Relaxed structures from a DFT study of these cases:
- C on O's site with added F near the interface of amorphous SiO2 on amorphous InGaZnO4 (model 2)
- C on O's site near the interface of amorphous SiO2 on amorphous InGaZnO4 (model 2)

They can include metastable forms and reference structures, such as a clean host or a free molecule. Learned potentials proposed many of the starting structures, and made any amorphous part.

A periodic cell (CFGa20In20O149Si35Zn20, charge +1), relaxed in r2SCAN:
246
Lattice="11 0 0 0 11 0 0 0 26.7144" pbc="T T T"
O 4.761 3.19 0.017
In 0.003 9.04 0.031
In 8.465 5.886 0.141
O 3.508 9.068 0.102
Zn 9.041 1.18 0.236
O 7.023 1.521 0.227
Zn 10.753 3.53 0.589
O 7.231 4.04 0.607
O 6.689 6.961 0.732
O 6.784 9.531 0.898
Zn 5.904 0.228 0.978
O 9.752 10.549 0.978
Ga 2.544 10.523 1.071
Zn 2.675 7.58 1.214
O 9.715 7.79 1.242
Zn 2.365 2.544 1.714
O 3.95 6.247 1.693
O 4.226 0.053 1.763
O 9.582 2.446 1.815
O 1.445 9.178 1.792
O 1.047 4.086 1.993
O 1.63 0.843 2.143
O 9.11 5.353 2.122
In 8.479 9.237 2.223
Zn 10.581 0.719 2.418
Zn 10.707 6.595 2.358
In 7.902 3.461 2.582
In 5.719 6.664 2.575
O 1.478 6.85 2.941
O 3.479 3.306 3.034
In 2.807 5.245 3.154
O 6.604 2.014 3.331
O 7.465 7.655 3.433
Ga 4.559 10.253 3.418
O 8.927 10.818 3.506
Ga 1.637 8.602 3.615
In 0.026 3.59 3.726
O 6.753 5.092 3.651
O 3.538 8.745 3.696
O 6.354 10.191 3.746
Ga 8.494 6.017 3.84
Zn 4.829 2.385 4.001
Zn 1.926 0.838 4.229
O 0.159 1.634 4.231
Ga 7.364 0.673 4.38
O 9.146 4.113 4.4
O 4.415 6.244 4.439
O 10.046 6.81 4.439
O 3.868 0.615 4.458
O 0.923 10.011 4.601
O 1.504 4.661 5.032
Zn 10.075 0.1 5.098
Zn 6.881 8.687 5.086
Ga 5.735 5.157 5.319
Ga 3.705 7.698 5.46
O 8.629 1.383 5.589
O 4.596 3.628 5.6
O 1.79 7.773 5.555
O 5.018 8.994 5.948
Ga 2.754 3.617 6.012
In 0.24 6.336 6.092
O 6.645 6.787 6.128
O 8.302 9.593 6.062
O 6.174 0.974 6.184
O 2.331 1.811 6.195
In 4.327 0.029 6.447
In 9.002 3.291 6.374
O 7.034 4.283 6.432
Ga 1.09 9.485 6.44
O 10.945 10.965 6.889
O 9.526 5.373 7.119
O 3.96 6.69 7.105
Zn 7.861 0.437 7.21
Zn 6.107 2.704 7.184
O 2.688 9.891 7.229
Ga 0.833 1.516 7.292
O 10.855 3.063 7.347
Ga 7.723 5.867 7.326
Zn 5.551 7.776 7.493
O 10.897 8.348 7.482
Ga 9.11 8.912 7.516
O 2.762 4.093 7.783
O 8.027 2.295 8.078
O 1.027 6.135 8.223
Ga 2.892 5.883 8.324
O 8.269 7.513 8.395
O 4.405 0.642 8.498
Zn 10.95 4.524 8.629
Zn 3.312 2.438 8.656
O 8.448 10.23 8.713
O 1.611 1.409 8.952
O 5.455 3.08 8.96
O 5.416 8.838 9.012
O 6.996 5.523 9.059
In 3.491 9.762 9.139
Ga 0.622 7.839 9.284
O 2.556 7.811 9.606
Ga 8.564 2.72 9.751
Ga 5.552 4.684 9.818
Ga 8.666 6.273 9.836
Zn 9.943 10.705 9.908
O 9.355 4.469 10.001
O 3.824 5.513 9.961
In 7.147 9.082 10.086
O 0.53 9.609 10.066
O 9.984 1.627 10.173
In 5.177 1.338 10.365
Ga 0.773 2.102 10.401
O 10.334 7.085 10.41
O 3.548 2.648 10.601
O 0.988 3.972 10.654
O 3.511 10.715 11.014
O 7.346 2.158 11.068
Ga 3.461 7.17 11.168
O 7.836 7.274 11.189
Ga 2.811 4.191 11.292
O 6.152 10.633 11.255
O 8.809 9.874 11.411
O 5.795 4.805 11.665
O 5.151 7.795 11.729
Zn 10.463 4.524 11.793
In 1.554 10.268 11.787
O 1.037 1.259 11.963
O 2.61 5.902 12.255
In 9.564 8.111 12.286
In 7.736 0.454 12.382
O 2.7 8.543 12.377
Zn 6.522 3.319 12.507
In 4.566 9.665 12.526
In 6.536 6.503 12.664
O 3.046 3.468 12.984
F 10.777 6.454 12.991
O 8.023 4.56 13.289
O 6.183 1.729 13.4
C 9.246 4.288 13.414
Zn 1.492 7.351 13.356
O 0.226 9.083 13.361
In 1.811 2.017 13.791
O 8.159 7.395 13.847
O 1.989 10.905 13.955
In 3.26 5.095 14.225
O 5.346 10.422 14.209
O 8.376 10.886 14.182
O 5.161 6.18 14.294
O 10.952 2.495 14.445
Si 0.851 9.983 14.636
Si 5.494 0.948 14.665
O 4.015 1.603 14.995
Si 9.883 3.475 15.058
O 2.094 6.623 15.1
O 10.727 10.834 15.364
O 2.476 3.641 15.496
Si 8.172 7.614 15.48
Si 9.151 10.512 15.518
O 4.047 8.242 15.623
O 8.541 2.776 15.686
Si 5.195 7.107 15.665
O 1.5 9.025 15.742
O 9.022 8.922 15.838
O 6.613 7.787 15.89
O 6.362 1.218 15.992
O 10.492 4.545 16.129
Si 2.53 7.855 16.095
Si 3.528 2.64 16.169
O 8.735 6.376 16.343
Si 7.764 1.696 16.64
O 4.853 3.45 16.616
O 8.659 0.365 16.802
O 4.718 6.075 16.804
Si 9.743 5.471 17.239
O 2.726 1.804 17.258
Si 5.022 4.713 17.605
O 2.502 7.638 17.676
O 7.501 2.345 18.093
O 6.517 4.799 18.137
O 10.682 6.401 18.171
O 0.57 0.776 18.35
O 9.027 4.488 18.299
Si 1.876 1.736 18.615
Si 7.646 3.813 18.752
O 3.937 4.529 18.767
O 1.377 3.169 19.177
Si 2.65 7.891 19.267
O 9.861 9.726 19.308
Si 10.809 0.033 19.577
O 3.119 9.391 19.628
O 2.903 1.049 19.662
Si 10.934 6.59 19.78
O 3.749 6.895 19.878
O 1.238 7.522 19.944
Si 3.883 5.325 20.186
O 7.466 3.753 20.345
O 9.884 1.122 20.362
O 0.143 5.125 20.464
O 9.749 7.417 20.529
Si 2.607 10.68 20.472
Si 1.256 3.947 20.602
O 1.006 10.563 20.581
Si 9.303 8.969 20.673
O 5.276 5.173 20.923
O 2.651 4.681 20.991
O 7.709 9.024 21.015
Si 6.524 4.368 21.514
O 0.978 2.819 21.732
Si 9.374 0.594 21.817
O 7.754 0.535 21.9
O 9.844 9.993 21.872
O 3.249 10.843 21.923
Si 7.21 10.017 22.23
O 5.899 3.125 22.332
O 5.614 9.9 22.291
O 7.32 5.435 22.386
O 10.025 1.536 22.951
Si 4.393 10.655 23.027
Si 0.464 2.265 23.157
O 9.639 5.016 23.42
O 8.802 7.427 23.388
O 4.97 1.036 23.641
Si 8.28 5.897 23.586
Si 5.348 2.596 23.728
O 7.809 9.754 23.722
O 1.38 1.219 24.018
O 3.975 3.344 24.232
O 0.497 3.49 24.197
O 3.76 9.818 24.244
O 0.972 6.008 24.279
Si 8.856 8.702 24.385
Si 10.805 4.902 24.5
O 6.5 2.902 24.837
O 3.27 7.282 24.836
O 10.3 9.209 24.823
O 7.611 5.675 25.009
Si 3.985 8.655 25.33
Si 2.07 6.356 25.41
O 5.585 8.415 25.419
Si 1.201 1.27 25.641
Si 3.469 3.514 25.754
O 8.156 8.243 25.804
O 2.734 4.934 25.959
O 10.269 4.927 26.053
O 10.788 1.849 26.189
O 1.514 10.808 26.248
O 2.39 2.34 26.267
Si 6.385 2.978 26.45
Si 6.72 8.304 26.534
O 1.308 7.158 26.591

A periodic cell (CFGa20In20O149Si35Zn20, charge +1), relaxed in r2SCAN:
246
Lattice="11 0 0 0 11 0 0 0 26.7144" pbc="T T T"
In 0.016 9.008 0.04
O 7.018 1.478 0.144
In 8.419 5.84 0.093
O 3.528 9.031 0.148
Zn 9.046 1.146 0.213
O 7.247 3.99 0.55
Zn 10.735 3.519 0.588
O 6.67 6.923 0.726
O 6.798 9.508 0.898
Zn 5.921 0.218 0.989
O 9.757 10.517 0.953
Ga 2.555 10.498 1.088
Zn 2.682 7.546 1.247
O 9.735 7.761 1.242
Zn 2.373 2.516 1.711
O 3.949 6.197 1.694
O 4.243 0.028 1.774
O 9.571 2.4 1.788
O 1.452 9.154 1.811
O 1.042 4.049 1.994
O 1.631 0.819 2.141
O 9.09 5.315 2.078
In 8.497 9.182 2.217
Zn 10.714 6.542 2.338
Zn 10.575 0.679 2.412
In 7.893 3.42 2.547
In 5.71 6.635 2.581
O 3.503 3.265 3.022
O 1.481 6.809 2.962
In 2.812 5.195 3.162
O 6.602 1.943 3.276
O 7.466 7.61 3.421
Ga 4.567 10.209 3.428
O 8.949 10.763 3.487
O 6.742 5.04 3.626
Ga 1.65 8.566 3.628
In 0.03 3.527 3.729
O 3.556 8.691 3.69
Ga 8.491 5.965 3.801
O 6.361 10.132 3.765
Zn 4.836 2.319 3.997
Zn 1.915 0.779 4.234
O 0.144 1.568 4.233
Ga 7.382 0.616 4.328
O 9.13 4.041 4.354
O 4.41 6.188 4.442
O 10.051 6.753 4.394
O 3.859 0.566 4.458
O 0.937 9.959 4.638
O 1.525 4.581 5.044
Zn 10.074 0.015 5.122
Zn 6.895 8.636 5.104
Ga 5.736 5.107 5.304
Ga 3.731 7.644 5.469
O 8.604 1.29 5.578
O 4.602 3.566 5.613
O 1.823 7.736 5.578
Ga 2.762 3.512 6.028
In 0.276 6.28 6.024
O 5.01 8.953 5.977
O 6.639 6.753 6.092
O 8.341 9.547 6.059
O 6.124 0.956 6.197
O 2.333 1.712 6.22
In 8.981 3.191 6.33
O 7.046 4.239 6.404
In 4.299 0.009 6.474
Ga 1.133 9.429 6.485
O 10.946 10.882 6.929
O 9.581 5.26 6.995
O 3.978 6.609 7.119
Zn 7.778 0.352 7.192
Zn 6.048 2.704 7.191
Ga 7.785 5.836 7.223
Ga 0.858 1.415 7.349
O 10.821 2.919 7.345
O 2.692 9.91 7.318
Zn 5.552 7.721 7.517
O 10.95 8.303 7.545
Ga 9.159 8.896 7.529
O 2.759 3.963 7.815
O 7.932 2.215 8.053
O 1.085 6.054 8.21
Ga 2.933 5.737 8.302
O 8.425 7.378 8.262
Zn 10.921 4.471 8.476
O 4.452 0.669 8.593
O 8.37 10.147 8.726
Zn 3.316 2.388 8.813
O 1.641 1.344 9.035
O 5.361 3.157 8.991
O 6.961 5.556 8.962
O 5.37 8.798 9.034
In 3.533 9.841 9.244
Ga 0.613 7.662 9.291
Ga 8.577 2.658 9.678
Ga 8.622 6.207 9.741
O 2.475 7.947 9.737
O 9.324 4.385 9.833
Ga 5.59 4.759 9.851
O 3.834 5.534 9.996
Zn 9.763 10.677 10.003
O 9.986 1.567 10.089
In 7.028 9.134 10.181
In 5.405 1.455 10.345
Ga 0.709 2.079 10.431
O 10.415 6.681 10.433
O 0.068 9.236 10.391
O 1.091 3.924 10.631
O 3.622 2.623 10.914
O 7.903 7.321 11.049
O 7.407 2.13 11.056
Ga 3.502 7.261 11.185
O 3.407 10.818 11.237
Ga 2.802 4.274 11.396
O 6.033 10.681 11.354
Zn 10.556 4.88 11.462
O 8.643 9.914 11.508
O 6.021 4.871 11.68
In 1.451 10.082 11.712
O 5.189 7.94 11.772
O 0.985 1.144 11.965
In 9.709 8.18 12.067
O 2.746 5.947 12.312
In 7.584 0.44 12.544
Zn 6.988 3.456 12.494
O 2.764 8.526 12.479
In 6.605 6.661 12.59
In 2.887 1.581 12.729
In 4.527 9.755 12.771
F 10.871 6.643 13.039
O 2.906 3.577 13.235
C 9.784 4.141 13.168
O 6.031 2.018 13.34
O 0.385 9.232 13.434
O 8.602 3.922 13.52
Zn 1.567 7.397 13.505
O 8.281 7.435 13.66
O 2.378 10.902 13.935
O 8.763 0.204 14.12
O 10.745 3.93 14.058
In 3.566 5.23 14.201
O 5.597 10.713 14.307
O 5.44 6.222 14.383
Si 1.153 10.111 14.633
Si 5.624 1.275 14.737
O 4.07 1.775 15.148
O 2.344 6.645 15.183
Si 8.461 7.643 15.267
Si 9.448 10.551 15.394
O 0.03 10.963 15.402
O 9.361 8.939 15.515
O 1.398 2.758 15.567
Si 10.833 3.316 15.613
O 4.344 8.252 15.715
O 1.804 9.108 15.727
O 6.766 1.706 15.823
Si 5.529 7.143 15.756
O 9.509 2.421 15.855
O 6.963 7.826 15.887
Si 2.962 2.591 16.043
O 9.175 6.387 15.97
Si 2.79 7.917 16.128
O 3.743 4.08 16.193
Si 8.227 1.656 16.577
O 8.728 0.136 16.729
O 10.774 4.499 16.705
O 5.198 6.128 16.962
Si 9.657 5.548 17.264
O 2.875 1.939 17.485
Si 4.675 4.692 17.457
O 2.705 7.655 17.7
O 5.936 3.788 17.836
O 8.354 4.848 17.91
O 8.018 2.275 18.048
O 0.602 0.858 18.445
O 10.352 6.477 18.367
Si 7.415 3.687 18.527
O 3.684 4.822 18.693
Si 1.903 1.814 18.767
O 1.367 3.252 19.264
Si 2.661 7.977 19.288
O 9.862 9.791 19.39
O 3.066 9.503 19.595
Si 10.8 0.104 19.656
O 2.892 1.14 19.848
O 1.201 7.59 19.828
Si 10.881 6.673 19.886
O 7.345 3.766 20.13
O 3.709 7.045 20.068
Si 3.837 5.451 20.193
O 9.868 1.191 20.432
O 0.158 5.211 20.547
Si 2.58 10.718 20.554
Si 1.266 4.031 20.69
O 9.807 7.525 20.742
O 0.982 10.616 20.664
O 5.296 5.213 20.757
Si 9.315 9.06 20.775
O 2.678 4.745 21.057
O 7.715 9.103 21.072
Si 6.509 4.376 21.386
O 0.981 2.885 21.793
Si 9.35 0.679 21.893
O 7.73 0.596 21.993
O 9.837 10.091 21.964
O 3.221 10.747 22.002
O 5.854 3.179 22.248
O 7.387 5.38 22.258
Si 7.211 10.062 22.31
O 5.62 9.901 22.362
O 10 1.636 23.011
Si 4.394 10.66 23.083
Si 0.465 2.313 23.212
O 9.663 5.036 23.406
O 8.727 7.423 23.365
Si 8.265 5.868 23.527
O 4.95 1.086 23.581
Si 5.337 2.642 23.664
O 7.824 9.771 23.79
O 1.374 1.229 24.022
O 3.97 3.381 24.193
O 0.528 3.528 24.254
O 0.969 6.043 24.284
O 3.792 9.881 24.348
Si 8.847 8.662 24.403
Si 10.807 4.935 24.514
O 6.504 2.907 24.763
O 3.265 7.31 24.826
O 10.309 9.12 24.825
O 7.575 5.618 24.934
Si 2.082 6.367 25.41
O 5.593 8.392 25.423
Si 3.996 8.656 25.369
Si 1.218 1.257 25.652
Si 3.475 3.516 25.727
O 8.154 8.171 25.814
O 2.748 4.941 25.939
O 10.252 4.941 26.057
O 10.802 1.833 26.187
O 1.539 10.792 26.249
O 2.405 2.337 26.253
Si 6.394 2.944 26.382
Si 6.718 8.276 26.545
O 1.326 7.146 26.607
O 4.778 3.173 26.677

A periodic cell (CFGa20In20O149Si35Zn20, charge +3), relaxed in HSE06:
246
Lattice="11 0 0 0 11 0 0 0 26.7144" pbc="T T T"
In 8.38 5.715 0.023
In 0.042 8.981 0.011
O 7.009 1.407 0.145
O 3.559 9.011 0.123
Zn 9.055 1.112 0.181
O 7.254 3.905 0.544
Zn 10.764 3.487 0.567
O 6.701 6.84 0.72
Zn 5.892 0.083 0.861
O 6.824 9.412 0.895
O 9.778 10.494 0.932
Ga 2.582 10.47 1.077
Zn 2.722 7.533 1.216
O 9.819 7.777 1.269
Zn 2.412 2.507 1.7
O 3.971 6.201 1.744
O 9.6 2.377 1.807
O 1.508 9.121 1.817
O 4.271 10.969 1.781
O 1.054 4.035 2.001
O 9.079 5.301 2.044
O 1.668 0.801 2.145
In 8.548 9.139 2.171
Zn 10.762 6.494 2.288
Zn 10.621 0.644 2.364
In 7.923 3.411 2.534
In 5.747 6.609 2.575
O 1.495 6.777 3.031
O 3.481 3.245 3.083
In 2.837 5.184 3.175
O 6.642 1.971 3.319
O 7.468 7.608 3.413
Ga 4.583 10.202 3.449
O 9.001 10.698 3.466
O 6.77 5.038 3.642
Ga 1.681 8.549 3.621
In 0.034 3.456 3.686
Ga 8.506 5.969 3.749
O 3.57 8.691 3.764
O 6.367 10.138 3.827
Zn 4.86 2.309 4.022
Ga 7.476 0.585 4.2
Zn 1.934 0.735 4.213
O 0.168 1.529 4.25
O 9.17 4.008 4.342
O 10.047 6.736 4.37
O 3.874 0.553 4.484
O 4.419 6.174 4.48
O 0.976 9.91 4.669
Zn 10.096 -0.001 5.127
O 1.52 4.536 5.069
Zn 6.909 8.627 5.113
Ga 5.764 5.102 5.309
Ga 3.736 7.624 5.502
O 8.561 1.244 5.559
O 4.625 3.576 5.638
O 1.819 7.695 5.66
In 0.303 6.214 5.916
Ga 2.791 3.494 6.034
O 5.005 8.937 6.035
O 6.649 6.738 6.118
O 8.343 9.524 6.112
O 2.367 1.702 6.273
In 8.972 3.148 6.292
O 6.045 0.969 6.381
O 7.079 4.23 6.422
Ga 1.149 9.401 6.518
In 4.271 10.993 6.498
O 9.621 5.264 6.949
O 10.971 10.874 6.925
Zn 7.738 0.313 7.169
Zn 6.061 2.722 7.246
Ga 7.819 5.822 7.213
O 3.97 6.611 7.185
Ga 0.856 1.415 7.343
O 10.785 2.893 7.351
O 2.697 9.902 7.381
Zn 5.558 7.702 7.538
O 10.967 8.346 7.649
Ga 9.171 8.874 7.565
O 2.774 3.936 7.83
O 7.957 2.2 8.057
Ga 2.93 5.694 8.324
O 1.101 6.047 8.305
O 8.45 7.337 8.269
Zn 10.88 4.495 8.409
O 4.422 0.64 8.706
Zn 3.295 2.346 8.827
O 8.365 10.11 8.767
O 1.605 1.36 9.047
O 6.958 5.54 8.965
O 5.345 3.144 9.064
O 5.381 8.752 9.092
Ga 0.61 7.651 9.328
In 3.569 9.8 9.271
Ga 8.583 2.642 9.675
O 9.323 4.378 9.831
Ga 8.603 6.195 9.755
O 2.464 7.996 9.847
Ga 5.594 4.763 9.87
O 3.828 5.509 10.036
Zn 9.753 10.662 10.036
O 9.967 1.554 10.16
In 7.032 9.134 10.198
In 5.391 1.449 10.388
Ga 0.694 2.067 10.453
O 10.382 6.689 10.461
O 0.056 9.224 10.467
O 1.121 3.881 10.721
O 7.386 2.103 11.048
O 3.632 2.553 11.025
O 7.867 7.315 11.05
Ga 3.483 7.24 11.255
O 3.385 10.726 11.253
Ga 2.824 4.244 11.446
O 6.017 10.673 11.366
Zn 10.561 4.867 11.46
O 8.608 9.879 11.528
O 6.062 4.865 11.684
O 5.172 7.924 11.825
In 1.459 10.036 11.752
O 0.986 1.092 11.958
In 9.684 8.159 12.075
O 2.782 5.911 12.358
In 7.567 0.426 12.54
Zn 6.981 3.423 12.512
In 6.596 6.644 12.604
O 2.763 8.49 12.561
In 2.788 1.605 12.814
In 4.492 9.722 12.786
F 10.874 6.644 13.024
C 9.776 4.103 13.169
O 6.003 1.969 13.313
O 2.911 3.577 13.279
O 0.375 9.214 13.441
O 8.593 3.896 13.508
Zn 1.532 7.399 13.594
O 8.272 7.377 13.646
O 2.357 10.891 13.924
O 10.725 3.86 14.044
O 8.755 0.184 14.084
In 3.534 5.214 14.273
O 5.527 10.688 14.273
O 5.413 6.191 14.362
Si 1.136 10.095 14.64
Si 5.586 1.245 14.721
O 4.029 1.756 15.107
O 2.338 6.628 15.219
Si 8.455 7.602 15.259
Si 9.421 10.525 15.368
O 0.005 10.938 15.39
O 9.339 8.913 15.45
O 1.38 2.714 15.553
Si 10.806 3.263 15.612
Si 5.517 7.111 15.742
O 4.344 8.228 15.677
O 1.815 9.089 15.703
O 6.735 1.656 15.788
O 9.483 2.369 15.843
O 6.95 7.788 15.849
O 9.172 6.366 15.973
Si 2.938 2.561 16.054
Si 2.804 7.912 16.147
O 3.723 4.047 16.189
Si 8.192 1.612 16.563
O 8.678 0.087 16.689
O 10.752 4.46 16.676
O 5.165 6.093 16.926
Si 9.648 5.508 17.263
O 2.87 1.898 17.48
Si 4.663 4.663 17.462
O 2.739 7.667 17.706
O 5.929 3.763 17.799
O 8.345 4.797 17.881
O 7.977 2.228 18.023
O 10.351 6.422 18.362
O 0.616 0.823 18.453
Si 7.399 3.648 18.509
O 3.684 4.804 18.695
Si 1.913 1.772 18.783
O 1.387 3.212 19.272
Si 2.673 7.951 19.305
O 9.883 9.76 19.38
O 3.079 9.47 19.61
Si 10.815 0.069 19.665
O 2.916 1.099 19.842
O 1.208 7.545 19.797
Si 10.889 6.632 19.878
O 7.329 3.723 20.103
O 3.715 7.012 20.075
Si 3.84 5.421 20.204
O 9.877 1.153 20.432
O 0.17 5.174 20.537
Si 2.595 10.687 20.562
Si 1.276 3.997 20.694
O 9.821 7.492 20.723
O 0.999 10.593 20.67
O 5.299 5.174 20.752
Si 9.329 9.025 20.758
O 2.684 4.712 21.06
O 7.733 9.066 21.053
Si 6.517 4.342 21.369
O 0.988 2.861 21.8
Si 9.365 0.635 21.891
O 7.751 0.548 22.004
O 9.849 10.048 21.95
O 3.233 10.712 22.008
O 7.42 5.35 22.205
O 5.881 3.155 22.252
O 5.642 9.864 22.34
Si 7.233 10.013 22.298
O 10.019 1.586 23.01
Si 4.424 10.622 23.063
Si 0.473 2.276 23.21
O 9.67 4.983 23.401
O 8.759 7.366 23.356
Si 8.276 5.819 23.489
O 4.97 1.048 23.562
Si 5.355 2.599 23.651
O 7.83 9.7 23.781
O 1.387 1.202 24.029
O 3.991 3.337 24.188
O 0.527 3.483 24.264
O 0.976 5.998 24.292
O 3.847 9.844 24.34
Si 8.862 8.602 24.389
Si 10.812 4.893 24.504
O 6.51 2.842 24.767
O 3.27 7.279 24.812
O 10.313 9.08 24.825
O 7.552 5.557 24.877
Si 4.023 8.611 25.346
Si 2.099 6.328 25.399
O 5.61 8.313 25.43
Si 1.235 1.234 25.65
Si 3.494 3.483 25.711
O 8.183 8.085 25.806
O 2.782 4.912 25.932
O 10.248 4.905 26.047
O 10.823 1.801 26.203
O 2.416 2.318 26.259
O 1.554 10.773 26.259
Si 6.388 2.867 26.376
Si 6.749 8.186 26.53
O 1.356 7.106 26.609
O 4.781 3.124 26.679

A periodic cell (CFGa20In20O149Si35Zn20, charge +2, net moment 1 μB), relaxed in HSE06:
246
Lattice="11 0 0 0 11 0 0 0 26.7144" pbc="T T T"
In 10.983 9.032 0.033
In 8.375 5.783 0.102
O 3.494 9.053 0.091
Zn 9.016 1.155 0.203
O 6.964 1.468 0.152
Zn 10.719 3.522 0.595
O 7.209 3.962 0.575
O 6.682 6.911 0.743
Zn 5.862 0.148 0.881
O 6.766 9.467 0.912
O 9.736 10.539 0.972
Ga 2.537 10.507 1.074
Zn 2.679 7.556 1.195
O 9.743 7.813 1.278
Zn 2.355 2.545 1.713
O 3.957 6.252 1.747
O 4.23 0 1.772
O 9.541 2.402 1.788
O 1.47 9.153 1.808
O 1.014 4.06 2.015
O 1.638 0.832 2.148
O 9.072 5.33 2.084
In 8.484 9.208 2.212
Zn 10.716 6.564 2.33
Zn 10.57 0.707 2.401
In 7.9 3.426 2.569
In 5.732 6.642 2.6
O 1.483 6.816 2.977
O 3.458 3.293 3.061
In 2.827 5.235 3.185
O 6.623 2.001 3.374
O 7.462 7.626 3.445
Ga 4.57 10.227 3.43
O 8.931 10.753 3.52
Ga 1.677 8.572 3.616
O 6.762 5.061 3.656
In 0.053 3.541 3.756
Ga 8.499 5.982 3.803
O 3.565 8.718 3.754
O 6.351 10.157 3.809
Zn 4.827 2.357 4.002
Zn 1.927 0.779 4.223
O 0.159 1.584 4.235
Ga 7.384 0.631 4.37
O 9.159 4.043 4.369
O 10.053 6.742 4.416
O 3.876 0.579 4.481
O 4.435 6.204 4.485
O 0.962 9.949 4.639
Zn 10.097 0.027 5.107
O 1.52 4.606 5.072
Zn 6.912 8.656 5.117
Ga 5.769 5.108 5.33
Ga 3.735 7.653 5.507
O 8.627 1.286 5.616
O 4.616 3.596 5.62
O 1.822 7.721 5.602
Ga 2.782 3.553 6.041
In 0.282 6.297 6.027
O 5.041 8.939 6.02
O 8.324 9.526 6.15
O 6.173 0.933 6.246
O 2.348 1.755 6.238
O 6.685 6.719 6.154
In 8.993 3.19 6.331
O 7.082 4.224 6.436
Ga 1.14 9.425 6.48
In 4.341 10.989 6.462
O 10.972 10.885 6.906
O 9.601 5.288 7.027
Zn 7.854 0.35 7.243
Zn 6.132 2.667 7.211
O 3.968 6.652 7.178
Ga 0.846 1.436 7.314
O 10.827 2.948 7.32
Ga 7.812 5.808 7.301
O 2.725 9.856 7.293
Zn 5.602 7.691 7.518
O 10.959 8.293 7.546
Ga 9.169 8.863 7.587
O 2.78 4.002 7.821
O 8.059 2.229 8.131
O 1.07 6.058 8.282
Ga 2.928 5.77 8.361
O 8.435 7.371 8.387
O 4.457 0.578 8.548
Zn 10.894 4.487 8.451
Zn 3.291 2.334 8.72
O 8.444 10.129 8.802
O 1.57 1.361 9
O 5.442 3.08 8.971
O 7.069 5.456 9.036
O 5.506 8.714 9.073
In 3.635 9.66 9.148
Ga 0.667 7.718 9.314
O 2.577 7.79 9.726
Ga 8.606 2.683 9.796
Ga 5.643 4.661 9.847
Ga 8.659 6.204 9.86
O 9.438 4.422 9.996
O 3.877 5.452 10.016
Zn 9.88 10.675 10.023
In 7.134 9.06 10.236
O 0.333 9.396 10.214
In 5.305 1.366 10.333
O 10 1.587 10.303
Ga 0.792 2.056 10.481
O 10.451 6.838 10.534
O 3.587 2.488 10.679
O 1.19 3.856 10.822
O 3.531 10.528 11.037
O 7.327 2.215 11.104
O 7.916 7.237 11.215
Ga 3.022 4.122 11.341
Ga 3.547 7.111 11.255
O 6.142 10.669 11.315
Zn 10.797 5.02 11.473
O 8.738 9.857 11.547
O 5.914 4.83 11.657
In 1.61 10.053 11.696
O 5.238 7.792 11.831
O 1.162 1.07 11.96
O 2.683 5.798 12.335
In 9.641 8.124 12.285
In 7.692 0.528 12.42
O 2.77 8.407 12.479
In 4.569 9.643 12.644
Zn 6.606 3.412 12.694
In 6.641 6.472 12.782
O 3.548 3.428 13.024
F 10.826 6.399 13.065
O 0.33 9.082 13.335
In 2.293 1.812 13.487
O 6.204 1.783 13.539
C 10.2 3.735 13.491
Zn 1.574 7.239 13.456
O 10.942 2.84 13.574
O 7.7 4.775 13.727
O 8.284 7.518 13.849
O 8.941 0.812 13.922
O 2.329 10.72 13.887
In 3.392 5.021 14.287
O 5.47 10.47 14.252
O 5.173 6.265 14.386
Si 1.067 9.952 14.559
Si 5.586 0.971 14.805
Si 8.806 4.253 14.767
O 2.026 3.098 15.121
O 0.083 0.034 15.188
Si 9.466 0.044 15.208
O 4.106 1.589 15.191
O 2.179 6.481 15.205
O 8.894 9.542 15.273
Si 8.158 8.136 15.357
O 8.149 3.061 15.591
O 6.569 8.186 15.629
Si 5.285 7.251 15.695
O 4.02 8.247 15.717
O 1.478 8.91 15.709
O 9.658 5.153 15.8
Si 3.226 2.645 16.074
O 6.474 1.164 16.151
O 4.102 4.054 16.223
Si 2.532 7.782 16.153
O 9.051 0.78 16.572
Si 7.866 1.85 16.634
O 8.752 7.337 16.618
O 5.253 6.281 16.988
Si 9.318 5.95 17.202
O 2.777 2.025 17.439
Si 4.756 4.85 17.523
O 2.511 7.568 17.724
O 8.25 5.087 18.037
O 7.919 2.422 18.132
O 5.94 3.951 18.052
O 10.534 6.27 18.201
O 0.57 0.843 18.389
O 3.631 4.948 18.643
Si 1.835 1.827 18.724
Si 7.425 3.854 18.675
O 1.291 3.246 19.249
Si 2.552 7.962 19.3
O 9.817 9.794 19.286
O 2.981 9.492 19.53
Si 10.763 0.093 19.591
O 2.847 1.133 19.772
Si 10.828 6.606 19.779
O 1.099 7.586 19.862
O 3.615 7.072 20.106
Si 3.77 5.478 20.185
O 7.42 3.893 20.271
O 9.832 1.168 20.377
O 0.09 5.193 20.537
O 9.644 7.462 20.48
Si 2.533 10.72 20.493
Si 9.241 9.023 20.637
O 0.936 10.621 20.615
Si 1.204 4.019 20.672
O 5.232 5.214 20.733
O 2.62 4.73 21.017
O 7.653 9.084 20.98
Si 6.453 4.461 21.447
Si 9.333 0.621 21.826
O 0.94 2.881 21.785
O 9.787 10.017 21.85
O 7.717 0.565 21.93
O 3.192 10.743 21.936
Si 7.185 10.039 22.235
O 5.825 3.235 22.279
O 7.239 5.517 22.337
O 5.594 9.91 22.291
O 9.999 1.539 22.965
Si 4.371 10.661 23.013
Si 0.422 2.284 23.188
O 9.558 5.013 23.426
O 8.771 7.428 23.385
O 4.913 1.091 23.52
Si 8.209 5.914 23.56
Si 5.298 2.641 23.662
O 7.787 9.748 23.719
O 1.356 1.245 24.028
O 3.932 3.369 24.201
O 0.423 3.5 24.23
O 0.903 6.012 24.281
O 3.807 9.865 24.286
Si 8.827 8.694 24.388
Si 10.731 4.913 24.503
O 6.451 2.891 24.782
O 3.206 7.318 24.785
O 10.265 9.198 24.837
O 7.52 5.678 24.969
Si 3.969 8.649 25.32
Si 2.031 6.37 25.379
O 5.556 8.347 25.438
Si 1.19 1.279 25.65
Si 3.442 3.533 25.724
O 8.132 8.215 25.803
O 2.725 4.963 25.924
O 10.203 4.927 26.057
O 10.777 1.842 26.198
O 2.365 2.368 26.262
O 1.512 10.82 26.257
Si 6.344 2.933 26.396
Si 6.703 8.248 26.537
O 1.297 7.157 26.585
O 4.734 3.19 26.69
